Relaxed point defects in Sr3Ba3In2Ir2O12 (R32)

Each is one defect in a periodic cell, named by the atoms that it adds and removes. Nearby atoms may have rearranged, and its site needn't be the most stable one. Unless it was free, the lattice is the bulk crystal's, which may come from another functional.

One Ba vacancy (Ba8In6Ir6O36Sr9, charge -2), loosely relaxed in r2SCAN:
65
Lattice="4.9395 -8.5554 0 -4.9395 -8.5554 0 0 0 -11.7422" pbc="T T T"
Sr 3.122 -11.677 -11.732
O 0.642 -12.835 -11.408
O -1.549 -11.27 -11.401
O 0.911 -10.145 -11.394
Ir 0.004 -5.699 -10.715
O -0.665 -15.633 -10.21
O 4 -9.857 -10.218
O -3.319 -8.717 -10.241
In -0.009 -11.439 -9.809
Ba -3.112 -6.017 -9.764
Ba 1.295 -2.835 -9.753
Ba 1.811 -8.269 -9.703
O 1.61 -5.553 -9.355
O -0.656 -7.175 -9.347
O -0.926 -4.4 -9.318
Ir -4.92 -8.553 -8.83
O 0.881 -12.715 -8.209
O -1.56 -11.595 -8.21
O 0.627 -10.061 -8.244
Sr -1.352 -14.285 -7.793
In 0.011 -5.713 -7.777
Sr 3.02 -11.004 -7.672
Sr -1.611 -8.851 -7.704
O 3.414 -8.376 -7.494
O -4.014 -7.308 -7.464
O 0.634 -1.413 -7.465
Ir -0.012 -11.44 -6.847
O -0.962 -6.968 -6.253
O 1.588 -5.788 -6.268
O -0.696 -4.199 -6.266
Ba 1.8 -13.981 -5.87
In 4.871 -8.555 -5.873
Ba 1.802 -3.127 -5.873
O -0.697 -12.912 -5.479
O 1.588 -11.321 -5.474
O -0.963 -10.139 -5.492
Ir -0.011 -5.668 -4.894
O 0.635 -15.697 -4.281
O -4.018 -9.803 -4.28
O 3.415 -8.731 -4.252
Sr 3.02 -6.105 -4.072
In 0.011 -11.394 -3.969
Sr -1.607 -8.255 -4.043
Sr -1.351 -2.824 -3.95
O 0.627 -7.049 -3.5
O -1.562 -5.512 -3.536
O 0.883 -4.394 -3.534
Ir -4.92 -8.555 -2.916
O -0.926 -12.706 -2.427
O 1.61 -11.554 -2.389
O -0.656 -9.933 -2.399
Ba 1.296 -14.272 -1.994
Ba -3.113 -11.09 -1.98
Ba 1.813 -8.838 -2.041
In -0.01 -5.67 -1.936
O -3.32 -8.391 -1.503
O 4 -7.249 -1.529
O -0.666 -1.476 -1.536
Ir 0.004 -11.408 -1.029
O 0.911 -6.963 -0.35
O -1.549 -5.84 -0.345
O 0.641 -4.273 -0.338
Sr -1.306 -8.555 -0.001
In 4.938 -8.553 -0.002
Sr 3.123 -5.43 -0.015

One Sr vacancy (Ba9In6Ir6O36Sr8, charge -2), loosely relaxed in r2SCAN:
65
Lattice="4.9395 -8.5554 0 -4.9395 -8.5554 0 0 0 -11.7422" pbc="T T T"
O 0.686 -12.914 -11.422
O -1.495 -11.458 -11.397
O 1.036 -10.3 -11.404
Ir 0.045 -5.621 -10.713
O -0.695 -15.652 -10.198
O 3.977 -9.852 -10.207
O -3.407 -8.719 -10.132
Ba 1.703 -8.266 -9.882
Ba -3.044 -6.078 -9.892
In 0.015 -11.438 -9.845
Ba 1.351 -2.814 -9.814
O -0.617 -7.054 -9.269
O 1.641 -5.515 -9.324
O -0.915 -4.332 -9.331
Ir 4.884 -8.557 -8.825
O 0.904 -12.688 -8.242
O -1.548 -11.553 -8.213
O 0.623 -9.994 -8.229
Sr -1.307 -14.281 -7.852
Sr 3.115 -11.096 -7.851
Sr -1.808 -8.823 -7.929
In 0.026 -5.651 -7.787
O -4.061 -7.299 -7.465
O 0.597 -1.423 -7.457
O 3.332 -8.39 -7.447
Ir -0.001 -11.417 -6.871
O -0.947 -7.01 -6.264
O 1.617 -5.843 -6.253
O -0.667 -4.214 -6.254
Ba -3.117 -11.689 -5.86
Ba 1.272 -8.557 -5.876
In 4.903 -8.556 -5.875
Ba -3.121 -5.425 -5.893
O -0.666 -12.899 -5.497
O 1.616 -11.271 -5.498
O -0.946 -10.101 -5.489
Ir -0.002 -5.695 -4.881
O 0.598 -15.69 -4.291
O -4.061 -9.816 -4.286
O 3.333 -8.725 -4.306
In 0.025 -11.46 -3.965
Sr 3.117 -6.017 -3.901
Sr -1.309 -2.832 -3.895
Sr -1.807 -8.296 -3.824
O 0.624 -7.118 -3.522
O -1.549 -5.56 -3.54
O 0.905 -4.426 -3.51
Ir 4.884 -8.558 -2.926
O -0.615 -10.059 -2.481
O -0.915 -12.78 -2.421
O 1.64 -11.601 -2.425
Ba 1.348 -14.298 -1.932
Ba -3.038 -11.033 -1.865
Ba 1.702 -8.852 -1.869
In 0.014 -5.676 -1.906
O -3.409 -8.394 -1.618
O -0.694 -1.463 -1.552
O 3.974 -7.261 -1.547
Ir 0.045 -11.493 -1.037
O -1.494 -5.654 -0.355
O 1.034 -6.814 -0.346
O 0.688 -4.201 -0.329
Sr -1.778 -13.99 -0.006
In -4.897 -8.555 -0.004
Sr -1.783 -3.124 -0.004

One Ir vacancy (Ba9In6Ir5O36Sr9, charge -3), loosely relaxed in r2SCAN:
65
Lattice="4.9395 -8.5554 0 -4.9395 -8.5554 0 0 0 -11.7422" pbc="T T T"
In 4.935 -8.552 -11.503
O 0.687 -12.795 -11.402
O -1.548 -11.308 -11.4
O 0.855 -10.115 -11.399
Ir -0.002 -5.702 -10.7
O -0.746 -15.445 -10.311
O 3.867 -10.029 -10.319
O -3.131 -8.743 -10.319
In 0 -11.406 -9.792
Ba 1.916 -8.264 -9.744
Ba -3.186 -6.086 -9.748
Ba 1.262 -2.756 -9.746
O -0.635 -7.166 -9.327
O 1.577 -5.518 -9.323
O -0.953 -4.424 -9.325
O 0.911 -12.654 -8.208
O -1.538 -11.573 -8.209
O 0.622 -9.987 -8.207
Sr -1.254 -14.431 -7.91
Sr 3.248 -10.97 -7.911
Sr -1.994 -8.812 -7.913
In -0.005 -5.701 -7.786
O 3.233 -8.321 -7.384
O -3.881 -7.192 -7.382
O 0.654 -1.594 -7.389
Ir -0.002 -11.404 -6.847
O -0.933 -7.011 -6.24
O 1.599 -5.853 -6.241
O -0.672 -4.235 -6.238
In -4.939 -8.555 -6.111
Ba 1.828 -13.922 -5.841
Ba -3.102 -11.733 -5.844
Ba 1.269 -8.557 -5.846
O -0.64 -12.883 -5.447
O 1.593 -11.216 -5.441
O -0.962 -10.114 -5.444
Ir -0.001 -5.701 -4.866
O 0.613 -15.692 -4.297
O -4.022 -9.791 -4.299
O 3.409 -8.729 -4.303
Sr -1.885 -8.273 -3.976
Sr 3.175 -6.051 -3.98
Sr -1.29 -2.779 -3.976
In -0.005 -11.405 -3.925
O 0.67 -7.108 -3.502
O -1.553 -5.58 -3.5
O 0.879 -4.417 -3.498
Ir 4.938 -8.552 -2.922
O -0.934 -12.731 -2.405
O 1.611 -11.55 -2.405
O -0.685 -9.932 -2.402
Ba 1.287 -14.3 -1.922
Ba -3.153 -11.066 -1.918
Ba 1.861 -8.847 -1.923
In 0 -5.701 -1.925
O -3.366 -8.386 -1.534
O 4.002 -7.266 -1.539
O -0.651 -1.452 -1.541
Ir -0.002 -11.406 -1.021
O 0.935 -6.942 -0.344
O -1.543 -5.893 -0.346
O 0.605 -4.269 -0.342
Sr -1.825 -3.171 -0.05
Sr -1.283 -8.548 -0.044
Sr 3.107 -5.387 -0.046

One In vacancy (Ba9In5Ir6O36Sr9, charge -3), loosely relaxed in r2SCAN:
65
Lattice="4.9395 -8.5554 0 -4.9395 -8.5554 0 0 0 -11.7422" pbc="T T T"
O 0.628 -12.825 -11.397
O -1.537 -11.24 -11.395
O 0.917 -10.156 -11.394
Ir 0.002 -5.703 -10.719
O -0.741 -15.457 -9.961
O 3.882 -10.027 -9.958
O -3.134 -8.736 -9.958
In 0.004 -11.406 -9.809
Ba 1.909 -8.266 -9.846
Ba -3.174 -6.073 -9.846
Ba 1.271 -2.767 -9.849
O -0.617 -7.173 -9.341
O 1.581 -5.505 -9.336
O -0.959 -4.435 -9.336
Ir -4.938 -8.555 -8.826
O 0.908 -12.671 -8.211
O -1.546 -11.558 -8.212
O 0.643 -9.986 -8.209
Sr -1.323 -14.261 -7.854
Sr 3.139 -11.124 -7.853
Sr -1.807 -8.833 -7.855
In 0 -5.703 -7.821
O 3.375 -8.389 -7.454
O -4.012 -7.28 -7.452
O 0.64 -1.44 -7.453
Ir 0.002 -11.406 -6.848
O -0.934 -7.007 -6.279
O 1.601 -5.862 -6.277
O -0.662 -4.236 -6.275
Ba 1.821 -13.956 -5.871
In -4.936 -8.555 -5.873
Ba 1.301 -8.553 -5.874
Ba 1.821 -3.154 -5.875
O -0.661 -12.872 -5.471
O 1.6 -11.247 -5.467
O -0.935 -10.1 -5.468
Ir 0.002 -5.702 -4.897
O 0.64 -15.668 -4.292
O -4.011 -9.829 -4.293
O 3.375 -8.719 -4.293
In 0 -11.405 -3.925
Sr -1.807 -8.275 -3.892
Sr 3.139 -5.984 -3.892
Sr -1.322 -2.848 -3.889
O 0.643 -7.122 -3.535
O -1.547 -5.549 -3.534
O 0.91 -4.438 -3.534
Ir -4.936 -8.554 -2.92
O -0.958 -12.672 -2.411
O 1.583 -11.602 -2.408
O -0.618 -9.936 -2.406
Ba 1.27 -14.341 -1.9
Ba -3.176 -11.037 -1.897
Ba 1.91 -8.842 -1.899
In 0.004 -5.702 -1.937
O -3.132 -8.373 -1.789
O 3.884 -7.082 -1.788
O -0.74 -1.651 -1.785
Ir 0.003 -11.406 -1.027
O 0.917 -6.953 -0.351
O -1.537 -5.872 -0.352
O 0.625 -4.283 -0.349
Sr -1.742 -14.087 -0.001
Sr -1.446 -8.554 0.001
Sr -1.742 -3.021 -0.004

One In vacancy (Ba9In5Ir6O36Sr9, charge -2, atomic moments summing to 0.9 μB), loosely relaxed in r2SCAN:
65
Lattice="4.9395 -8.5554 0 -4.9395 -8.5554 0 0 0 -11.7422" pbc="T T T"
Sr 3.195 -5.536 -11.74
O 0.611 -12.833 -11.391
O -1.54 -11.228 -11.389
O 0.922 -10.164 -11.39
Ir 0.001 -5.707 -10.725
O -0.734 -15.501 -9.947
O 3.902 -10.006 -9.947
O -3.178 -8.733 -9.945
In 0.001 -11.406 -9.802
Ba 1.876 -8.269 -9.843
Ba -3.161 -6.048 -9.844
Ba 1.283 -2.798 -9.845
O -0.626 -7.177 -9.351
O 1.586 -5.515 -9.348
O -0.957 -4.433 -9.345
Ir -4.935 -8.553 -8.843
O 0.907 -12.669 -8.206
O -1.547 -11.555 -8.204
O 0.646 -9.985 -8.203
Sr -1.33 -14.234 -7.849
Sr 3.125 -11.14 -7.848
Sr -1.78 -8.837 -7.849
In 0.001 -5.706 -7.827
O 3.398 -8.389 -7.47
O -4.016 -7.283 -7.466
O 0.641 -1.418 -7.47
Ir 0.002 -11.402 -6.841
O -0.929 -7.01 -6.281
O 1.603 -5.858 -6.283
O -0.66 -4.237 -6.281
Ba 1.822 -13.951 -5.872
Ba -3.123 -11.7 -5.875
Ba 1.317 -8.553 -5.873
In -4.927 -8.544 -5.873
O -0.664 -12.868 -5.467
O 1.599 -11.245 -5.461
O -0.931 -10.095 -5.463
Ir 0.005 -5.702 -4.904
O 0.643 -15.675 -4.279
O -4.02 -9.811 -4.277
O 3.398 -8.709 -4.275
In -0.003 -11.403 -3.919
Sr -1.777 -8.267 -3.896
Sr 3.123 -5.963 -3.901
Sr -1.331 -2.867 -3.894
O 0.648 -7.121 -3.542
O -1.545 -5.549 -3.541
O 0.908 -4.437 -3.54
Ir -4.935 -8.55 -2.903
O -0.958 -12.682 -2.401
O 1.582 -11.599 -2.398
O -0.63 -9.936 -2.392
Ba 1.286 -14.314 -1.902
Ba -3.163 -11.065 -1.898
Ba 1.876 -8.849 -1.904
In 0.002 -5.705 -1.943
O -3.179 -8.387 -1.805
O 3.905 -7.117 -1.803
O -0.734 -1.622 -1.795
Ir -0.002 -11.408 -1.02
O 0.927 -6.949 -0.356
O -1.537 -5.89 -0.356
O 0.615 -4.283 -0.353
Sr -1.45 -8.559 -0.001
Sr -1.74 -3.016 -0.004

One interstitial O atom (Ba9In6Ir6O37Sr9, charge -2), loosely relaxed in r2SCAN:
67
Lattice="4.9395 -8.5554 0 -4.9395 -8.5554 0 0 0 -11.7422" pbc="T T T"
O 0.644 -12.856 -11.368
O -1.54 -11.267 -11.367
O 0.897 -10.165 -11.373
Ir 0.003 -5.723 -10.79
O -0.702 -15.637 -10.258
O 3.961 -9.931 -10.259
O -3.375 -8.731 -10.248
In 0.01 -11.424 -9.77
Ba 1.81 -8.281 -9.781
Ba -3.135 -6.032 -9.808
Ba 1.301 -2.843 -9.793
O -0.654 -7.182 -9.437
O 1.627 -5.544 -9.432
O -0.929 -4.407 -9.417
Ir 4.855 -8.575 -8.879
O 0.91 -12.706 -8.236
O -1.522 -11.544 -8.171
O 0.699 -10.034 -8.182
Sr -1.795 -8.82 -7.881
In 0.087 -5.647 -7.878
Sr -1.308 -14.224 -7.813
Sr 3.12 -11.178 -7.804
O 0.704 -15.702 -7.649
O 0.438 -1.559 -7.597
O 3.359 -8.413 -7.483
Ir 0.073 -11.465 -6.81
O -0.724 -6.949 -6.439
O 1.696 -5.783 -6.278
O -0.592 -4.235 -6.303
Ba -3.063 -11.499 -5.855
O -2.815 -8.653 -5.891
In -4.848 -8.589 -5.886
Ba 1.334 -8.583 -5.891
Ba -3.066 -5.65 -5.915
O -0.594 -12.937 -5.47
O 1.703 -11.402 -5.501
O -0.696 -10.222 -5.318
Ir 0.073 -5.703 -4.96
O 3.361 -8.736 -4.297
O 0.472 -15.626 -4.188
O 0.679 -1.485 -4.105
Sr 3.127 -5.992 -3.971
Sr -1.31 -2.954 -3.958
In 0.094 -11.524 -3.888
Sr -1.791 -8.342 -3.917
O 0.692 -7.139 -3.59
O -1.519 -5.61 -3.598
O 0.929 -4.475 -3.536
Ir 4.853 -8.591 -2.893
O -0.926 -12.76 -2.356
O 1.631 -11.62 -2.336
O -0.661 -9.978 -2.332
Ba 1.306 -14.324 -1.982
Ba -3.136 -11.132 -1.965
Ba 1.809 -8.883 -1.991
In 0.013 -5.747 -2
O -3.382 -8.438 -1.522
O 3.966 -7.225 -1.516
O -0.709 -1.519 -1.512
Ir 0.003 -11.441 -0.984
O 0.905 -6.999 -0.396
O -1.54 -5.905 -0.406
O 0.635 -4.306 -0.408
Sr -1.33 -8.586 -0.022
In 4.894 -8.581 -0.013
Sr 3.119 -5.423 -0.014
Sr -1.822 -3.181 -0.017

One interstitial O atom (Ba9In6Ir6O37Sr9, charge -1, atomic moments summing to 0.9 μB), loosely relaxed in r2SCAN:
67
Lattice="4.9395 -8.5554 0 -4.9395 -8.5554 0 0 0 -11.7422" pbc="T T T"
O 0.645 -12.859 -11.371
O -1.535 -11.274 -11.37
O 0.902 -10.17 -11.374
Ir 0.007 -5.722 -10.788
O -0.695 -15.667 -10.247
O 3.981 -9.909 -10.239
O -3.371 -8.731 -10.232
In 0.01 -11.431 -9.771
Ba 1.79 -8.284 -9.783
Ba -3.115 -6.021 -9.819
Ba 1.319 -2.863 -9.8
O -0.655 -7.182 -9.434
O 1.631 -5.552 -9.43
O -0.924 -4.401 -9.418
Ir 4.86 -8.575 -8.876
O 0.909 -12.72 -8.225
O -1.524 -11.556 -8.169
O 0.693 -10.043 -8.181
Sr -1.764 -8.831 -7.865
In 0.083 -5.653 -7.879
Sr -1.323 -14.21 -7.81
Sr 3.102 -11.197 -7.805
O 0.705 -15.737 -7.674
O 0.437 -1.53 -7.621
O 3.359 -8.412 -7.489
Ir 0.068 -11.473 -6.809
O -0.729 -6.953 -6.429
O 1.691 -5.779 -6.276
O -0.597 -4.23 -6.307
Ba -3.068 -11.506 -5.858
In -4.893 -8.588 -5.887
O -2.863 -8.632 -5.89
Ba 1.331 -8.584 -5.889
Ba -3.07 -5.651 -5.913
O -0.598 -12.94 -5.467
O 1.696 -11.401 -5.5
O -0.714 -10.217 -5.336
Ir 0.068 -5.697 -4.963
O 3.359 -8.741 -4.287
O 0.463 -15.651 -4.162
O 0.685 -1.446 -4.087
Sr 3.107 -5.976 -3.969
Sr -1.322 -2.965 -3.959
In 0.087 -11.518 -3.891
Sr -1.763 -8.332 -3.923
O 0.691 -7.128 -3.591
O -1.523 -5.607 -3.604
O 0.918 -4.456 -3.546
Ir 4.859 -8.592 -2.896
O -0.922 -12.766 -2.354
O 1.633 -11.614 -2.34
O -0.658 -9.982 -2.338
Ba 1.321 -14.304 -1.976
Ba -3.115 -11.146 -1.956
Ba 1.791 -8.883 -1.989
In 0.013 -5.737 -2.001
O -3.374 -8.438 -1.538
O 3.985 -7.252 -1.537
O -0.7 -1.495 -1.522
Ir 0.007 -11.444 -0.984
O 0.908 -6.995 -0.397
O -1.534 -5.896 -0.404
O 0.639 -4.304 -0.404
Sr -1.323 -8.585 -0.015
In 4.922 -8.582 -0.014
Sr 3.124 -5.434 -0.015
Sr -1.816 -3.174 -0.015

One interstitial Ba atom (Ba10In6Ir6O36Sr9, charge +2), loosely relaxed in r2SCAN:
67
Lattice="4.9395 -8.5554 0 -4.9395 -8.5554 0 0 0 -11.7422" pbc="T T T"
O 0.589 -12.748 -11.47
O -1.534 -11.162 -11.402
O 0.933 -10.117 -11.397
Ir 0.007 -5.648 -10.766
Ba -3.288 -6.106 -10.4
O -0.703 -15.611 -10.264
O -3.324 -8.685 -10.253
O 4.042 -9.776 -10.194
In -0.004 -11.358 -9.812
Ba 1.814 -8.22 -9.841
Ba 1.345 -2.769 -9.821
O 1.715 -5.497 -9.51
O -0.853 -4.341 -9.388
O -0.659 -7.017 -9.278
Ir 0.05 -16.991 -8.844
O 0.902 -12.654 -8.239
O -1.536 -11.538 -8.198
O 0.6 -9.932 -8.219
Sr -1.158 -14.176 -7.843
Ba 3.174 -10.88 -7.815
Sr -1.739 -8.896 -7.835
In 0.477 -5.677 -7.834
Sr -2.191 -5.622 -7.839
O -4.184 -9.798 -7.46
O 3.456 -8.186 -7.471
O -3.978 -7.142 -7.454
Ir 0 -11.348 -6.838
O -0.637 -4.286 -6.386
O -0.832 -6.951 -6.343
O 1.726 -5.78 -6.16
In 0.04 -16.993 -5.869
Ba 1.345 -8.492 -5.854
Ba -3.131 -11.602 -5.844
O -0.941 -10.005 -5.517
O -0.716 -12.754 -5.422
O 1.564 -11.133 -5.401
Ba 1.637 -13.714 -5.275
Ir 0.01 -5.646 -4.916
O -4.005 -9.713 -4.279
O 3.419 -8.67 -4.293
O 0.591 -15.625 -4.206
In -0.075 -11.245 -3.905
Sr -1.797 -8.195 -3.925
Sr 3.066 -5.915 -3.896
Sr -1.275 -2.704 -3.832
O 0.67 -7.045 -3.557
O 0.873 -4.353 -3.557
O -1.525 -5.535 -3.523
Ir -0.011 -17.055 -2.906
O -0.959 -12.629 -2.408
O 1.574 -11.515 -2.434
O -0.695 -9.82 -2.379
Ba 1.272 -14.188 -1.973
Ba -3.132 -11.043 -1.957
Ba 1.812 -8.792 -1.98
In 0.034 -5.645 -1.971
O -0.689 -1.453 -1.566
O -3.364 -8.313 -1.504
O 3.983 -7.195 -1.536
Ir -0.013 -11.329 -1.037
O 0.886 -6.935 -0.385
O -1.518 -5.759 -0.428
O 0.666 -4.244 -0.377
Sr -1.272 -8.568 -0.081
Sr 3.152 -11.631 -0.017
In 4.889 -8.566 -0.038
Sr 3.069 -5.358 -0.045

One interstitial Sr atom (Ba9In6Ir6O36Sr10, charge +2), loosely relaxed in r2SCAN:
67
Lattice="4.9395 -8.5554 0 -4.9395 -8.5554 0 0 0 -11.7422" pbc="T T T"
O 0.655 -12.902 -11.398
O 0.947 -10.213 -11.365
O -1.513 -11.258 -11.344
Ir 0.015 -5.728 -10.787
O -0.649 -15.69 -10.23
O 4.065 -9.906 -10.233
O -3.307 -8.728 -10.233
Ba 1.866 -8.294 -9.858
In 0.07 -11.534 -9.813
Ba -3.118 -6.037 -9.777
Ba 1.281 -2.927 -9.825
O -0.633 -7.221 -9.487
O 1.596 -5.586 -9.393
O -0.947 -4.446 -9.394
Ir 0.015 -0.027 -8.847
Sr -1.597 -9.111 -8.5
O 0.911 -12.696 -8.152
O -1.531 -11.637 -8.232
O 0.659 -10.051 -8.246
Sr -1.335 -14.28 -7.871
Sr 3.109 -11.18 -7.884
In -0.004 -5.745 -7.879
O 3.301 -8.505 -7.604
O -4.197 -7.281 -7.394
O 0.694 -1.362 -7.409
Ir -0.02 -11.419 -6.83
O -0.957 -7.028 -6.379
O 1.586 -5.928 -6.315
O -0.683 -4.291 -6.326
Sr -2.683 -8.579 -5.914
Ba 1.208 -8.58 -5.895
In 4.501 -8.591 -5.89
Ba 1.779 -3.275 -5.92
Ba 1.773 -13.877 -5.843
O 1.585 -11.232 -5.458
O -0.686 -12.87 -5.444
O -0.955 -10.123 -5.371
Ir -0.016 -5.743 -4.94
O 0.686 -15.806 -4.387
O 0.752 -1.322 -4.392
O 3.296 -8.671 -4.181
In 0.001 -11.424 -3.89
Sr 3.109 -5.99 -3.886
Sr -1.331 -2.886 -3.894
O 0.914 -4.471 -3.609
O 0.658 -7.12 -3.532
O -1.53 -5.538 -3.544
Sr -1.594 -8.101 -3.337
Ir 0.016 -0.028 -2.945
O -0.942 -12.721 -2.377
O 1.601 -11.585 -2.376
O -0.626 -9.946 -2.279
Ba 1.288 -14.248 -1.961
Ba -3.114 -11.136 -1.988
In 0.058 -5.644 -1.962
Ba 1.87 -8.876 -1.92
O -3.301 -8.437 -1.568
O 4.063 -7.261 -1.555
O -0.645 -1.482 -1.562
Ir 0.019 -11.443 -0.982
O 0.937 -6.962 -0.407
O -1.52 -5.904 -0.421
O 0.655 -4.274 -0.378
Sr -1.786 -13.998 -0.012
In -4.912 -8.585 -0.025
Sr -1.268 -8.577 -0.031
Sr -1.786 -3.171 -0.027

One interstitial Sr atom (Ba9In6Ir6O36Sr10, charge +1, atomic moments summing to 0.8 μB), loosely relaxed in r2SCAN:
67
Lattice="4.9395 -8.5554 0 -4.9395 -8.5554 0 0 0 -11.7422" pbc="T T T"
O 0.653 -12.9 -11.395
O -1.514 -11.271 -11.354
O 0.939 -10.227 -11.365
Ir 0.018 -5.717 -10.793
O -0.641 -15.668 -10.25
O 4.062 -9.908 -10.253
O -3.261 -8.737 -10.244
Ba 1.856 -8.291 -9.901
In 0.064 -11.53 -9.806
Ba -3.112 -6.027 -9.782
Ba 1.295 -2.919 -9.827
O -0.628 -7.212 -9.492
O 1.599 -5.583 -9.397
O -0.939 -4.439 -9.392
Ir -4.911 -8.573 -8.879
Sr -1.602 -9.067 -8.44
O 0.925 -12.684 -8.156
O -1.525 -11.637 -8.242
O 0.656 -10.042 -8.245
Sr -1.327 -14.313 -7.864
Sr 3.14 -11.14 -7.875
In -0.007 -5.748 -7.878
O 3.253 -8.432 -7.749
O -4.112 -7.25 -7.498
O 0.761 -1.405 -7.514
Ir -0.023 -11.419 -6.834
O -0.982 -7.048 -6.388
O 1.568 -5.933 -6.324
O -0.693 -4.301 -6.326
Ba 1.763 -13.89 -5.857
Sr -2.787 -8.588 -5.894
Ba 1.185 -8.588 -5.886
In 4.365 -8.629 -5.889
Ba 1.764 -3.279 -5.921
O -0.698 -12.874 -5.457
O 1.561 -11.243 -5.448
O -0.982 -10.124 -5.389
Ir -0.023 -5.753 -4.945
O 0.728 -15.773 -4.295
O -4.089 -9.924 -4.259
O 3.247 -8.7 -4.024
In -0.011 -11.424 -3.9
Sr 3.131 -6.022 -3.898
Sr -1.325 -2.849 -3.921
O 0.921 -4.488 -3.618
O 0.648 -7.13 -3.53
O -1.53 -5.533 -3.545
Sr -1.608 -8.108 -3.346
Ir -4.912 -8.588 -2.9
O -0.94 -12.727 -2.386
O 1.601 -11.586 -2.382
O -0.627 -9.955 -2.285
Ba 1.295 -14.247 -1.96
Ba -3.114 -11.14 -1.99
In 0.057 -5.642 -1.971
Ba 1.857 -8.877 -1.875
O -3.262 -8.427 -1.536
O 4.061 -7.252 -1.528
O -0.637 -1.491 -1.525
Ir 0.019 -11.451 -0.986
O 0.939 -6.943 -0.412
O -1.517 -5.896 -0.424
O 0.651 -4.27 -0.385
Sr -1.783 -13.988 -0.013
In -4.894 -8.577 -0.017
Sr -1.258 -8.586 -0.02
Sr -1.781 -3.175 -0.025

One interstitial Ir atom (Ba9In6Ir7O36Sr9, charge +3), loosely relaxed in r2SCAN:
67
Lattice="4.9395 -8.5554 0 -4.9395 -8.5554 0 0 0 -11.7422" pbc="T T T"
O -1.294 -10.909 -11.469
O 0.618 -12.811 -11.359
O 1.153 -10.183 -11.384
Ir 0.048 -5.641 -10.786
O 4.061 -9.873 -10.267
O -3.338 -8.735 -10.181
O -0.627 -15.709 -10.144
Ba -3.058 -11.66 -10.141
In 0.171 -11.354 -9.758
Ba 1.797 -8.276 -9.752
Ba -3.118 -5.942 -9.784
O -0.937 -4.293 -9.528
O -0.686 -7.071 -9.404
O 1.608 -5.594 -9.375
Ir -0.016 -0.036 -8.851
Ir -0.332 -2.564 -8.79
O -1.54 -11.577 -8.178
O 0.863 -12.652 -8.111
O 0.506 -9.928 -8.108
Sr -1.798 -8.838 -7.87
Sr -1.347 -14.22 -7.8
In 0.032 -5.729 -7.837
O -4.108 -7.31 -7.556
O 3.378 -8.435 -7.46
O 0.705 -1.394 -7.525
Sr 2.576 -11.005 -7.229
Ir -0.125 -11.404 -6.755
O -0.734 -4.231 -6.371
O -0.965 -6.985 -6.321
O 1.582 -5.854 -6.307
Ba 1.762 -14.001 -5.852
Ba 1.779 -3.146 -5.876
Ba 1.208 -8.481 -5.772
In 4.854 -8.497 -5.85
O -0.752 -12.885 -5.432
O -1.038 -10.097 -5.41
O 1.439 -11.27 -5.25
Ir -0.018 -5.657 -4.957
O 0.591 -15.67 -4.296
O -4.081 -9.775 -4.346
O 3.362 -8.691 -4.261
Sr -1.831 -8.255 -3.921
Sr 3.119 -5.956 -3.917
In -0.071 -11.419 -3.83
Sr -1.308 -2.859 -3.831
O 0.611 -7.063 -3.582
O -1.548 -5.508 -3.6
O 0.905 -4.412 -3.598
Ir -4.928 -8.542 -2.942
O 1.71 -11.6 -2.355
O -0.572 -9.896 -2.363
O -0.906 -12.711 -2.29
Ba 1.356 -14.232 -1.993
Ba -3.058 -11.085 -2.04
Ba 1.856 -8.832 -1.958
In 0.018 -5.68 -2.005
O -3.264 -8.382 -1.625
O 4.077 -7.266 -1.525
O -0.582 -1.448 -1.548
Ir 0.143 -11.359 -0.994
O 0.751 -4.315 -0.459
O -1.496 -5.786 -0.392
O 0.921 -6.964 -0.328
Sr -1.706 -14.106 -0.11
In -4.783 -8.558 -0.068
Sr -1.26 -8.447 -0.062
Sr -1.776 -3.148 -0.145

One interstitial Ir atom (Ba9In6Ir7O36Sr9, charge +1), loosely relaxed in r2SCAN:
67
Lattice="4.9395 -8.5554 0 -4.9395 -8.5554 0 0 0 -11.7422" pbc="T T T"
Sr -1.303 -8.557 -11.716
In -4.917 -8.547 -11.702
Sr 3.118 -5.433 -11.728
O 0.597 -12.838 -11.352
O -1.599 -11.259 -11.422
O 0.91 -10.193 -11.3
Ir 0.001 -5.74 -10.746
O 4.019 -9.892 -10.29
O -0.69 -15.696 -10.108
O -3.344 -8.732 -10.129
In -0.229 -11.442 -9.81
Ba 1.78 -8.212 -9.789
Ba -3.161 -6.076 -9.81
Ba 1.252 -2.889 -9.758
O -0.674 -7.182 -9.353
O 1.602 -5.558 -9.356
O -0.956 -4.474 -9.427
Sr 2.595 -11.23 -8.812
Ir -0.03 -0.105 -8.776
O 0.735 -12.751 -8.265
O 0.468 -9.983 -8.278
O -1.628 -11.583 -8.094
Sr -1.325 -14.244 -7.804
Sr -1.79 -8.828 -7.804
In 0.012 -5.691 -7.823
O 3.387 -8.74 -7.38
O -4.115 -7.391 -7.39
O 0.611 -1.546 -7.437
Ir 0.014 -11.41 -6.847
Ir -1.179 -2.177 -6.561
O -0.907 -6.969 -6.283
O 1.631 -5.834 -6.276
O -0.626 -4.198 -6.299
Ba -3.073 -5.38 -5.895
Ba -3.051 -11.686 -5.763
Ba 1.342 -8.553 -5.831
In -4.889 -8.51 -5.696
O 1.782 -11.244 -5.583
O -0.561 -12.852 -5.413
O -0.83 -10.086 -5.431
Ir 0.031 -5.661 -4.887
O 0.711 -15.612 -4.192
O -3.888 -9.725 -4.164
O 3.414 -8.539 -4.149
In 0.057 -11.39 -3.901
Sr -1.752 -8.232 -3.873
Sr 3.163 -5.954 -3.877
Sr -1.224 -2.821 -3.735
O 0.656 -7.098 -3.555
O -1.513 -5.497 -3.529
O 0.94 -4.425 -3.508
Ir -4.878 -8.483 -2.828
O -0.903 -12.689 -2.379
O -0.619 -9.929 -2.361
O 1.624 -11.542 -2.349
Ba 1.327 -14.249 -1.941
Ba -3.082 -11.095 -1.924
Ba 1.84 -8.821 -1.932
In 0.024 -5.718 -1.949
O 4.025 -7.213 -1.454
O -0.635 -1.443 -1.532
O -3.287 -8.385 -1.449
Ir 0.014 -11.404 -0.988
O 0.925 -6.987 -0.366
O -1.536 -5.884 -0.359
O 0.633 -4.309 -0.361
Sr -1.776 -3.181 -0.191
